Relaxed structures from a DFT study of Co at the Σ5 (001) twist grain boundary in fcc Cu

They can include metastable forms and reference structures, such as a clean host or a free molecule. Learned potentials proposed many of the starting structures, and made any amorphous part.

A periodic cell (CoCu149, net moment 1.9 μB), relaxed in r2SCAN with the first 20 atoms held:
150
Lattice="5.6536 5.6536 0 -5.6536 5.6536 0 -2.8221 -0.5261 27.4167" pbc="T T T"
Cu 0.778 2.521 0.184
Cu -0.217 4.824 0.183
Cu -3.695 6.005 0.18
Cu 1.959 6.004 0.18
Cu -1.391 6.999 0.187
Cu 4.263 6.999 0.187
Cu 0.778 8.175 0.184
Cu -0.217 10.479 0.183
Cu -1.39 2.632 25.441
Cu -3.695 3.625 25.447
Cu -5.87 4.803 25.442
Cu -0.216 4.804 25.442
Cu -4.876 7.107 25.445
Cu 0.778 7.106 25.445
Cu -1.39 8.286 25.441
Cu -3.695 9.279 25.447
Cu -2.543 0.307 25.665
Cu -2.543 5.96 25.665
Cu -5.37 3.142 27.379
Cu 0.284 3.142 27.379
Cu -0.875 3.118 1.922
Cu -4.217 4.229 1.92
Cu 1.437 4.229 1.92
Cu -1.99 5.345 1.921
Cu 3.664 5.345 1.92
Cu -3.102 7.655 1.923
Cu 2.552 7.655 1.922
Cu -0.875 8.771 1.922
Cu 0.283 0.846 1.984
Cu 0.283 6.5 1.984
Cu -1.423 1.412 3.726
Cu 0.846 2.551 3.726
Cu -2.547 3.674 3.736
Cu 3.107 3.674 3.735
Cu -0.286 4.796 3.725
Cu -3.67 5.934 3.726
Cu 1.984 5.934 3.726
Cu -1.423 7.066 3.726
Cu 0.846 8.205 3.726
Cu -0.286 10.45 3.725
Cu 0.278 0.846 5.51
Cu -0.85 3.108 5.52
Cu -4.244 4.242 5.52
Cu 1.41 4.242 5.52
Cu -1.98 5.368 5.52
Cu 3.674 5.369 5.52
Cu 0.278 6.5 5.51
Cu -3.114 7.632 5.518
Cu 2.54 7.631 5.518
Cu -0.85 8.762 5.52
Cu -1.417 1.41 7.305
Cu 0.843 2.544 7.305
Cu -2.547 3.673 7.308
Cu -0.285 4.806 7.316
Cu -3.681 5.937 7.305
Cu 1.972 5.937 7.306
Cu -1.417 7.064 7.305
Cu 0.843 8.197 7.306
Cu -2.547 9.328 7.307
Cu -0.286 10.46 7.316
Cu -0.853 3.1 9.1
Cu -4.238 4.239 9.1
Cu 1.415 4.24 9.1
Cu -1.991 5.371 9.099
Cu 3.661 5.372 9.099
Cu -5.375 6.509 9.1
Cu 0.278 6.51 9.101
Cu -3.115 7.632 9.089
Cu 2.539 7.631 9.091
Cu -0.853 8.755 9.1
Cu -5.944 4.806 10.842
Cu -0.29 4.806 10.841
Cu -1.444 1.422 10.906
Cu 0.868 2.534 10.903
Cu -2.559 3.65 10.903
Cu -3.671 5.96 10.902
Cu 1.981 5.961 10.906
Cu -1.445 7.077 10.905
Cu 0.868 8.188 10.906
Cu -2.559 9.305 10.901
Cu -0.783 3.131 12.642
Cu -4.27 4.309 12.639
Cu 1.383 4.307 12.639
Cu -1.966 5.3 12.642
Cu 3.686 5.3 12.646
Cu -5.444 6.48 12.642
Cu 0.206 6.482 12.645
Cu -0.786 8.786 12.641
Cu -3.113 1.983 12.864
Cu -3.112 7.64 12.861
Cu -5.936 4.824 14.581
Cu -0.282 4.82 14.579
Cu -1.438 2.498 14.804
Cu -3.606 3.675 14.797
Cu 2.051 3.68 14.8
Cu -2.606 5.981 14.797
Cu 3.044 5.981 14.803
Cu -4.786 7.16 14.794
Cu 0.867 7.152 14.799
Cu -1.436 8.152 14.804
Cu -0.841 0.851 16.538
Cu 0.277 3.154 16.535
Cu -1.954 4.269 16.536
Co -4.267 5.383 16.531
Cu 1.388 5.383 16.535
Cu -0.84 6.495 16.536
Cu 0.271 8.805 16.535
Cu -1.952 9.928 16.538
Cu -3.115 2.003 16.599
Cu -3.109 7.655 16.597
Cu -1.406 2.568 18.337
Cu -3.677 3.702 18.338
Cu 1.978 3.704 18.336
Cu -5.937 4.826 18.347
Cu -0.281 4.825 18.346
Cu -2.545 5.949 18.334
Cu 3.108 5.951 18.335
Cu -4.816 7.091 18.337
Cu 0.838 7.086 18.337
Cu -1.406 8.22 18.337
Cu -0.851 0.871 20.125
Cu -3.111 1.999 20.115
Cu -5.371 3.129 20.135
Cu 0.284 3.131 20.134
Cu -1.977 4.26 20.125
Cu -4.241 5.392 20.122
Cu 1.413 5.391 20.124
Cu -0.85 6.524 20.125
Cu -3.112 7.654 20.115
Cu -1.978 9.913 20.124
Cu -2.545 0.303 21.902
Cu -1.422 2.564 21.912
Cu -3.667 3.695 21.911
Cu -5.937 4.834 21.912
Cu -0.283 4.834 21.914
Cu -2.546 5.957 21.901
Cu -4.805 7.08 21.911
Cu 0.85 7.08 21.912
Cu -1.422 8.217 21.912
Cu -3.667 9.348 21.912
Cu -5.37 3.13 23.648
Cu 0.284 3.129 23.648
Cu -3.1 1.975 23.711
Cu -1.989 4.285 23.71
Cu -4.215 5.4 23.711
Cu 1.439 5.4 23.712
Cu -6.526 6.512 23.709
Cu -0.873 6.513 23.709
Cu -3.101 7.628 23.711
Cu -1.989 9.938 23.71

A periodic cell (CoCu149, net moment 1.8 μB), relaxed in r2SCAN with the first 20 atoms held:
150
Lattice="5.6536 5.6536 0 -5.6536 5.6536 0 -2.8221 -0.5261 27.4167" pbc="T T T"
Cu 0.778 2.521 0.184
Cu -0.217 4.824 0.183
Cu -3.695 6.005 0.18
Cu 1.959 6.004 0.18
Cu -1.391 6.999 0.187
Cu 4.263 6.999 0.187
Cu 0.778 8.175 0.184
Cu -0.217 10.479 0.183
Cu -1.39 2.632 25.441
Cu -3.695 3.625 25.447
Cu -5.87 4.803 25.442
Cu -0.216 4.804 25.442
Cu -4.876 7.107 25.445
Cu 0.778 7.106 25.445
Cu -1.39 8.286 25.441
Cu -3.695 9.279 25.447
Cu -2.543 0.307 25.665
Cu -2.543 5.96 25.665
Cu -5.37 3.142 27.379
Cu 0.284 3.142 27.379
Cu -0.874 3.119 1.922
Cu -4.217 4.23 1.92
Cu 1.437 4.23 1.92
Cu -1.99 5.346 1.921
Cu 3.664 5.346 1.92
Cu -3.102 7.655 1.922
Cu 2.552 7.655 1.922
Cu -0.875 8.772 1.922
Cu 0.283 0.847 1.984
Cu 0.283 6.5 1.984
Cu -1.423 1.414 3.725
Cu 0.846 2.553 3.726
Cu -2.546 3.675 3.735
Cu 3.107 3.675 3.735
Cu -0.285 4.798 3.725
Cu -3.669 5.936 3.726
Cu 1.985 5.935 3.726
Cu -1.422 7.067 3.726
Cu 0.847 8.206 3.725
Cu -0.286 10.451 3.725
Cu 0.278 0.848 5.509
Cu -0.85 3.11 5.52
Cu -4.243 4.245 5.519
Cu 1.41 4.244 5.52
Cu -1.979 5.37 5.52
Cu 3.674 5.369 5.519
Cu 0.279 6.502 5.51
Cu -3.114 7.634 5.518
Cu 2.54 7.633 5.517
Cu -0.849 8.764 5.519
Cu -1.417 1.411 7.305
Cu 0.844 2.546 7.304
Cu -2.547 3.676 7.307
Cu -0.285 4.808 7.318
Cu -3.682 5.94 7.305
Cu 1.974 5.94 7.304
Cu -1.417 7.067 7.304
Cu 0.844 8.201 7.305
Cu -2.545 9.33 7.308
Cu -0.285 10.462 7.316
Cu -0.852 3.103 9.099
Cu -4.238 4.241 9.101
Cu 1.416 4.242 9.099
Cu -1.991 5.375 9.099
Cu 3.664 5.376 9.1
Cu -5.374 6.511 9.102
Cu 0.279 6.513 9.1
Cu -3.114 7.635 9.091
Cu 2.54 7.635 9.092
Cu -0.854 8.758 9.101
Cu -5.943 4.809 10.842
Cu -1.439 1.43 10.908
Cu 0.871 2.537 10.907
Cu -2.559 3.652 10.906
Co -0.289 4.81 10.851
Cu -3.667 5.959 10.906
Cu 1.984 5.966 10.908
Cu -1.446 7.081 10.909
Cu 0.864 8.188 10.906
Cu -2.561 9.312 10.905
Cu -4.272 4.306 12.641
Cu 1.39 4.316 12.648
Cu 3.692 5.311 12.646
Cu -5.438 6.481 12.644
Cu -0.79 8.793 12.643
Cu -0.779 3.132 12.651
Cu -1.97 5.301 12.653
Cu 0.204 6.489 12.652
Cu -3.114 1.987 12.869
Cu -3.114 7.641 12.869
Cu -5.939 4.822 14.582
Cu -0.285 4.821 14.581
Cu -1.441 2.495 14.81
Cu -3.608 3.678 14.803
Cu 2.048 3.672 14.806
Cu -2.614 5.98 14.808
Cu 3.042 5.975 14.805
Cu -4.79 7.155 14.801
Cu 0.869 7.157 14.805
Cu -1.435 8.15 14.806
Cu -0.839 0.843 16.54
Cu 0.272 3.153 16.538
Cu -1.956 4.27 16.539
Cu -4.268 5.381 16.538
Cu 1.387 5.38 16.537
Cu -0.839 6.497 16.538
Cu 0.272 8.808 16.54
Cu -1.955 9.923 16.541
Cu -3.112 1.999 16.602
Cu -3.112 7.652 16.601
Cu -1.406 2.565 18.337
Cu -3.677 3.701 18.338
Cu 1.976 3.702 18.338
Cu -5.936 4.825 18.349
Cu -0.283 4.825 18.346
Cu -2.545 5.948 18.336
Cu 3.108 5.949 18.336
Cu -4.815 7.087 18.338
Cu 0.838 7.087 18.338
Cu -1.406 8.219 18.337
Cu -0.85 0.869 20.125
Cu -3.112 1.998 20.115
Cu -5.37 3.129 20.134
Cu 0.284 3.129 20.134
Cu -1.978 4.259 20.124
Cu -4.241 5.391 20.125
Cu 1.413 5.391 20.124
Cu -0.851 6.523 20.125
Cu -3.112 7.652 20.115
Cu -1.978 9.912 20.124
Cu -2.546 0.303 21.902
Cu -1.422 2.563 21.912
Cu -3.666 3.694 21.911
Cu -5.937 4.833 21.913
Cu -0.283 4.833 21.913
Cu -2.546 5.956 21.902
Cu -4.805 7.08 21.911
Cu 0.849 7.08 21.911
Cu -1.422 8.216 21.912
Cu -3.667 9.348 21.911
Cu -5.369 3.129 23.648
Cu 0.284 3.129 23.648
Cu -3.101 1.974 23.71
Cu -1.989 4.285 23.71
Cu -4.215 5.4 23.712
Cu 1.439 5.4 23.712
Cu -6.526 6.512 23.709
Cu -0.873 6.512 23.709
Cu -3.101 7.628 23.711
Cu -1.989 9.938 23.71

A periodic cell (CoCu149, net moment 2 μB), relaxed in r2SCAN with the first 20 atoms held:
150
Lattice="5.6536 5.6536 0 -5.6536 5.6536 0 -2.8221 -0.5261 27.4167" pbc="T T T"
Cu 0.778 2.521 0.184
Cu -0.217 4.824 0.183
Cu -3.695 6.005 0.18
Cu 1.959 6.004 0.18
Cu -1.391 6.999 0.187
Cu 4.263 6.999 0.187
Cu 0.778 8.175 0.184
Cu -0.217 10.479 0.183
Cu -1.39 2.632 25.441
Cu -3.695 3.625 25.447
Cu -5.87 4.803 25.442
Cu -0.216 4.804 25.442
Cu -4.876 7.107 25.445
Cu 0.778 7.106 25.445
Cu -1.39 8.286 25.441
Cu -3.695 9.279 25.447
Cu -2.543 0.307 25.665
Cu -2.543 5.96 25.665
Cu -5.37 3.142 27.379
Cu 0.284 3.142 27.379
Cu -0.874 3.118 1.922
Cu -4.217 4.229 1.92
Cu 1.437 4.229 1.92
Cu -1.99 5.346 1.921
Cu 3.664 5.346 1.921
Cu -3.102 7.655 1.923
Cu 2.552 7.655 1.923
Cu -0.874 8.772 1.922
Cu 0.283 0.847 1.984
Cu 0.283 6.5 1.984
Cu -1.422 1.413 3.726
Cu 0.846 2.553 3.726
Cu -2.546 3.675 3.736
Cu 3.108 3.675 3.736
Cu -0.285 4.797 3.725
Cu -3.669 5.935 3.727
Cu 1.985 5.935 3.726
Cu -1.422 7.067 3.726
Cu 0.846 8.206 3.726
Cu -0.285 10.451 3.725
Cu 0.279 0.848 5.51
Cu -0.85 3.11 5.52
Cu -4.243 4.243 5.521
Cu 1.41 4.244 5.521
Cu -1.979 5.37 5.521
Cu 3.675 5.37 5.521
Cu 0.279 6.501 5.51
Cu -3.113 7.633 5.518
Cu 2.54 7.633 5.518
Cu -0.85 8.763 5.521
Cu -1.416 1.413 7.306
Cu 0.844 2.546 7.306
Cu -2.546 3.676 7.308
Cu -0.285 4.808 7.317
Cu -3.68 5.94 7.306
Cu 1.973 5.939 7.306
Cu -1.416 7.065 7.306
Cu 0.845 8.199 7.306
Cu -2.547 9.329 7.308
Cu -0.285 10.461 7.316
Cu -0.852 3.104 9.102
Cu -4.237 4.243 9.099
Cu 1.416 4.242 9.102
Cu -1.989 5.374 9.102
Cu 3.663 5.373 9.099
Cu -5.375 6.512 9.1
Cu 0.28 6.51 9.103
Cu -3.113 7.634 9.091
Cu 2.54 7.634 9.091
Cu -0.851 8.756 9.099
Cu -5.942 4.808 10.841
Cu -0.288 4.808 10.849
Cu -1.443 1.425 10.905
Cu 0.868 2.536 10.905
Cu -2.559 3.654 10.904
Cu -3.671 5.964 10.904
Cu 1.985 5.962 10.905
Cu -1.442 7.081 10.906
Cu 0.869 8.192 10.903
Cu -2.556 9.307 10.903
Cu -0.789 3.13 12.643
Cu -4.269 4.311 12.64
Cu 1.39 4.306 12.64
Cu -1.969 5.31 12.645
Cu 3.69 5.305 12.645
Cu -5.444 6.482 12.644
Cu 0.216 6.488 12.643
Cu -0.783 8.79 12.643
Cu -3.113 1.986 12.864
Cu -3.113 7.639 12.863
Cu -5.939 4.82 14.582
Co -0.286 4.821 14.551
Cu -1.444 2.488 14.806
Cu -3.605 3.679 14.802
Cu 2.054 3.67 14.802
Cu -2.62 5.98 14.804
Cu 3.038 5.971 14.803
Cu -4.794 7.158 14.799
Cu 0.87 7.16 14.801
Cu -1.432 8.144 14.805
Cu -0.842 0.84 16.539
Cu 0.271 3.153 16.535
Cu -1.956 4.269 16.537
Cu -4.27 5.383 16.538
Cu 1.387 5.379 16.535
Cu -0.839 6.495 16.536
Cu 0.274 8.809 16.538
Cu -1.953 9.92 16.54
Cu -3.113 1.998 16.6
Cu -3.113 7.652 16.6
Cu -1.406 2.564 18.337
Cu -3.677 3.701 18.337
Cu 1.976 3.701 18.337
Cu -5.937 4.824 18.349
Cu -0.283 4.824 18.343
Cu -2.546 5.948 18.336
Cu 3.108 5.947 18.335
Cu -4.816 7.087 18.337
Cu 0.838 7.086 18.337
Cu -1.406 8.217 18.337
Cu -0.851 0.869 20.125
Cu -3.112 1.998 20.114
Cu -5.371 3.128 20.134
Cu 0.283 3.129 20.133
Cu -1.978 4.258 20.123
Cu -4.241 5.39 20.125
Cu 1.412 5.39 20.124
Cu -0.851 6.522 20.124
Cu -3.112 7.651 20.114
Cu -1.978 9.912 20.124
Cu -2.546 0.303 21.901
Cu -1.422 2.563 21.911
Cu -3.667 3.694 21.911
Cu -5.937 4.833 21.913
Cu -0.283 4.833 21.913
Cu -2.546 5.956 21.901
Cu -4.805 7.08 21.911
Cu 0.849 7.079 21.911
Cu -1.422 8.216 21.911
Cu -3.667 9.347 21.911
Cu -5.37 3.129 23.648
Cu 0.284 3.129 23.648
Cu -3.101 1.974 23.711
Cu -1.99 4.284 23.71
Cu -4.215 5.4 23.711
Cu 1.439 5.4 23.711
Cu -6.526 6.512 23.709
Cu -0.873 6.512 23.709
Cu -3.101 7.627 23.711
Cu -1.989 9.938 23.709

A periodic cell (CoCu149, net moment 1.9 μB), relaxed in r2SCAN with the first 20 atoms held:
150
Lattice="5.6536 5.6536 0 -5.6536 5.6536 0 -2.8221 -0.5261 27.4167" pbc="T T T"
Cu 0.778 2.521 0.184
Cu -0.217 4.824 0.183
Cu -3.695 6.005 0.18
Cu 1.959 6.004 0.18
Cu -1.391 6.999 0.187
Cu 4.263 6.999 0.187
Cu 0.778 8.175 0.184
Cu -0.217 10.479 0.183
Cu -1.39 2.632 25.441
Cu -3.695 3.625 25.447
Cu -5.87 4.803 25.442
Cu -0.216 4.804 25.442
Cu -4.876 7.107 25.445
Cu 0.778 7.106 25.445
Cu -1.39 8.286 25.441
Cu -3.695 9.279 25.447
Cu -2.543 0.307 25.665
Cu -2.543 5.96 25.665
Cu -5.37 3.142 27.379
Cu 0.284 3.142 27.379
Cu -0.875 3.123 1.922
Cu -4.217 4.234 1.92
Cu 1.437 4.234 1.92
Cu -1.99 5.35 1.921
Cu 3.664 5.35 1.921
Cu -3.102 7.66 1.922
Cu 2.552 7.66 1.921
Cu -0.875 8.777 1.922
Cu 0.283 0.851 1.984
Cu 0.283 6.505 1.984
Cu -1.423 1.422 3.725
Cu 0.846 2.561 3.726
Cu -2.546 3.684 3.735
Cu 3.107 3.684 3.735
Cu -0.286 4.806 3.725
Cu -3.669 5.944 3.726
Cu 1.985 5.944 3.725
Cu -1.422 7.076 3.725
Cu 0.846 8.214 3.725
Cu -0.286 10.46 3.725
Cu 0.279 0.861 5.51
Cu -0.85 3.122 5.52
Cu -4.244 4.257 5.519
Cu 1.41 4.257 5.52
Cu -1.979 5.383 5.52
Cu 3.674 5.383 5.52
Cu 0.279 6.514 5.51
Cu -3.114 7.646 5.518
Cu 2.54 7.646 5.517
Cu -0.85 8.776 5.52
Cu -1.417 1.43 7.306
Cu 0.844 2.563 7.305
Cu -2.547 3.692 7.307
Cu -0.285 4.825 7.316
Cu -3.681 5.956 7.305
Cu 1.974 5.957 7.305
Cu -1.417 7.083 7.305
Cu 0.843 8.217 7.304
Cu -2.546 9.347 7.307
Cu -0.285 10.479 7.315
Cu -0.852 3.125 9.101
Cu -4.24 4.262 9.099
Cu 1.419 4.264 9.097
Cu -1.993 5.395 9.099
Cu 3.665 5.396 9.102
Cu -5.374 6.533 9.1
Cu 0.278 6.536 9.097
Cu -3.113 7.655 9.088
Cu 2.538 7.655 9.09
Cu -0.853 8.779 9.101
Cu -5.938 4.833 10.845
Cu -0.283 4.839 10.834
Cu -1.443 1.453 10.902
Cu 0.876 2.564 10.899
Cu -2.566 3.68 10.901
Cu -3.675 5.987 10.906
Cu 1.981 5.989 10.904
Cu -1.447 7.104 10.904
Cu 0.864 8.215 10.909
Cu -2.557 9.334 10.906
Cu -0.779 3.178 12.61
Cu -1.966 5.331 12.638
Cu 3.695 5.339 12.636
Cu 0.201 6.508 12.647
Cu -0.791 8.814 12.644
Cu -4.27 4.344 12.654
Cu 1.396 4.343 12.651
Cu -5.455 6.524 12.651
Cu -3.123 2.007 12.86
Cu -3.116 7.653 12.866
Cu -5.947 4.817 14.587
Cu -0.291 4.808 14.583
Co -1.427 2.448 14.74
Cu 2.032 3.643 14.806
Cu -3.612 3.66 14.807
Cu 3.032 5.943 14.802
Cu -2.604 5.958 14.805
Cu -4.773 7.11 14.816
Cu 0.874 7.136 14.808
Cu -1.433 8.133 14.799
Cu -0.841 0.818 16.549
Cu 0.261 3.125 16.529
Cu -1.955 4.253 16.532
Cu -4.264 5.362 16.547
Cu 1.383 5.359 16.538
Cu -0.838 6.484 16.54
Cu 0.273 8.791 16.538
Cu -1.96 9.901 16.538
Cu -3.098 1.98 16.595
Cu -3.107 7.633 16.603
Cu -1.406 2.552 18.337
Cu -3.675 3.684 18.337
Cu 1.973 3.684 18.335
Cu -0.284 4.808 18.344
Cu -2.544 5.934 18.339
Cu 3.107 5.93 18.338
Cu -4.814 7.072 18.341
Cu 0.842 7.072 18.335
Cu -1.405 8.204 18.339
Cu -5.936 4.805 18.352
Cu -0.85 0.857 20.124
Cu -3.111 1.987 20.114
Cu -5.369 3.115 20.137
Cu 0.283 3.118 20.134
Cu -1.977 4.247 20.126
Cu -4.24 5.378 20.125
Cu 1.412 5.378 20.124
Cu -0.849 6.511 20.124
Cu -3.112 7.642 20.117
Cu -1.978 9.899 20.125
Cu -2.546 0.295 21.901
Cu -1.422 2.554 21.912
Cu -3.666 3.686 21.912
Cu -5.937 4.825 21.912
Cu -0.283 4.825 21.913
Cu -2.546 5.949 21.902
Cu -4.805 7.071 21.911
Cu 0.85 7.071 21.912
Cu -1.421 8.208 21.912
Cu -3.667 9.34 21.912
Cu -5.369 3.125 23.648
Cu 0.284 3.125 23.648
Cu -3.1 1.969 23.711
Cu -1.989 4.28 23.709
Cu -4.215 5.396 23.712
Cu 1.439 5.396 23.713
Cu -6.526 6.508 23.709
Cu -0.873 6.508 23.709
Cu -3.101 7.623 23.711
Cu -1.989 9.934 23.709

A periodic cell (CoCu149, net moment 1.9 μB), relaxed in r2SCAN with the first 20 atoms held:
150
Lattice="5.6536 5.6536 0 -5.6536 5.6536 0 -2.8221 -0.5261 27.4167" pbc="T T T"
Cu 0.778 2.521 0.184
Cu -0.217 4.824 0.183
Cu -3.695 6.005 0.18
Cu 1.959 6.004 0.18
Cu -1.391 6.999 0.187
Cu 4.263 6.999 0.187
Cu 0.778 8.175 0.184
Cu -0.217 10.479 0.183
Cu -1.39 2.632 25.441
Cu -3.695 3.625 25.447
Cu -5.87 4.803 25.442
Cu -0.216 4.804 25.442
Cu -4.876 7.107 25.445
Cu 0.778 7.106 25.445
Cu -1.39 8.286 25.441
Cu -3.695 9.279 25.447
Cu -2.543 0.307 25.665
Cu -2.543 5.96 25.665
Cu -5.37 3.142 27.379
Cu 0.284 3.142 27.379
Cu -0.874 3.123 1.922
Cu -4.217 4.234 1.92
Cu 1.437 4.234 1.92
Cu -1.99 5.35 1.921
Cu 3.664 5.35 1.921
Cu -3.102 7.66 1.922
Cu 2.552 7.66 1.922
Cu -0.874 8.776 1.922
Cu 0.283 0.851 1.984
Cu 0.284 6.505 1.984
Cu -1.422 1.422 3.725
Cu 0.846 2.561 3.725
Cu -2.546 3.683 3.735
Cu 3.108 3.683 3.736
Cu -0.285 4.806 3.725
Cu -3.668 5.943 3.726
Cu 1.985 5.944 3.726
Cu -1.422 7.076 3.724
Cu 0.847 8.214 3.726
Cu -0.285 10.459 3.725
Cu 0.279 0.859 5.509
Cu -0.849 3.122 5.519
Cu -4.242 4.256 5.52
Cu 1.411 4.256 5.52
Cu -1.978 5.384 5.519
Cu 3.675 5.383 5.52
Cu 0.279 6.514 5.51
Cu -3.113 7.645 5.517
Cu 2.541 7.646 5.518
Cu -0.85 8.775 5.519
Cu -1.415 1.43 7.305
Cu 0.845 2.562 7.304
Cu -2.544 3.695 7.305
Cu -0.284 4.824 7.316
Cu -3.679 5.956 7.306
Cu 1.973 5.956 7.306
Cu -1.417 7.083 7.306
Cu 0.844 8.217 7.305
Cu -2.546 9.345 7.307
Cu -0.285 10.476 7.314
Cu -3.113 2.005 9.085
Cu -0.849 3.125 9.101
Cu -4.235 4.261 9.098
Cu 1.417 4.26 9.1
Cu -1.986 5.394 9.102
Cu 3.664 5.394 9.097
Cu -5.373 6.53 9.098
Cu 0.278 6.535 9.099
Cu -3.114 7.655 9.094
Cu -0.855 8.779 9.102
Cu -5.937 4.832 10.839
Cu -0.274 4.832 10.848
Cu -1.439 1.449 10.897
Cu 0.87 2.557 10.91
Cu -2.557 3.674 10.904
Cu -3.669 5.98 10.904
Cu 1.982 5.994 10.894
Cu -1.446 7.107 10.905
Cu 0.865 8.219 10.905
Cu -2.57 9.34 10.913
Cu -0.784 3.153 12.639
Cu -4.262 4.333 12.648
Cu -1.956 5.327 12.639
Cu 3.703 5.354 12.631
Cu -5.436 6.507 12.644
Cu 0.201 6.525 12.646
Cu -0.797 8.826 12.64
Co 1.396 4.366 12.704
Cu -3.12 1.996 12.861
Cu -3.118 7.657 12.864
Cu -5.94 4.814 14.582
Cu -0.293 4.807 14.587
Cu -1.44 2.471 14.794
Cu 2.052 3.639 14.834
Cu -3.615 3.655 14.803
Cu 3.033 5.945 14.799
Cu -2.62 5.959 14.801
Cu -4.788 7.136 14.808
Cu 0.874 7.127 14.81
Cu -1.427 8.124 14.796
Cu -0.844 0.826 16.538
Cu 0.266 3.134 16.541
Cu -1.96 4.252 16.535
Cu -4.271 5.364 16.539
Cu 1.387 5.361 16.541
Cu -0.841 6.478 16.539
Cu 0.273 8.787 16.536
Cu -1.948 9.903 16.544
Cu -3.107 1.98 16.598
Cu -3.107 7.628 16.607
Cu -1.408 2.551 18.339
Cu -3.678 3.686 18.337
Cu 1.977 3.686 18.337
Cu -5.936 4.809 18.349
Cu -0.285 4.809 18.347
Cu -2.546 5.931 18.339
Cu 3.109 5.933 18.337
Cu -4.817 7.072 18.338
Cu 0.84 7.072 18.336
Cu -1.403 8.202 18.34
Cu -0.851 0.858 20.125
Cu -3.112 1.987 20.116
Cu -5.369 3.117 20.135
Cu 0.284 3.118 20.135
Cu -1.978 4.246 20.125
Cu -4.242 5.379 20.125
Cu 1.413 5.379 20.124
Cu -0.85 6.511 20.125
Cu -3.112 7.641 20.115
Cu -1.978 9.9 20.125
Cu -2.546 0.295 21.902
Cu -1.422 2.555 21.912
Cu -3.667 3.686 21.912
Cu -5.937 4.825 21.913
Cu -0.283 4.825 21.913
Cu -2.546 5.949 21.901
Cu -4.805 7.072 21.912
Cu 0.849 7.071 21.912
Cu -1.422 8.208 21.912
Cu -3.667 9.34 21.912
Cu -5.37 3.125 23.648
Cu 0.284 3.125 23.648
Cu -3.101 1.97 23.711
Cu -1.989 4.28 23.709
Cu -4.215 5.396 23.712
Cu 1.439 5.396 23.712
Cu -6.527 6.508 23.709
Cu -0.873 6.508 23.709
Cu -3.101 7.623 23.711
Cu -1.989 9.934 23.709
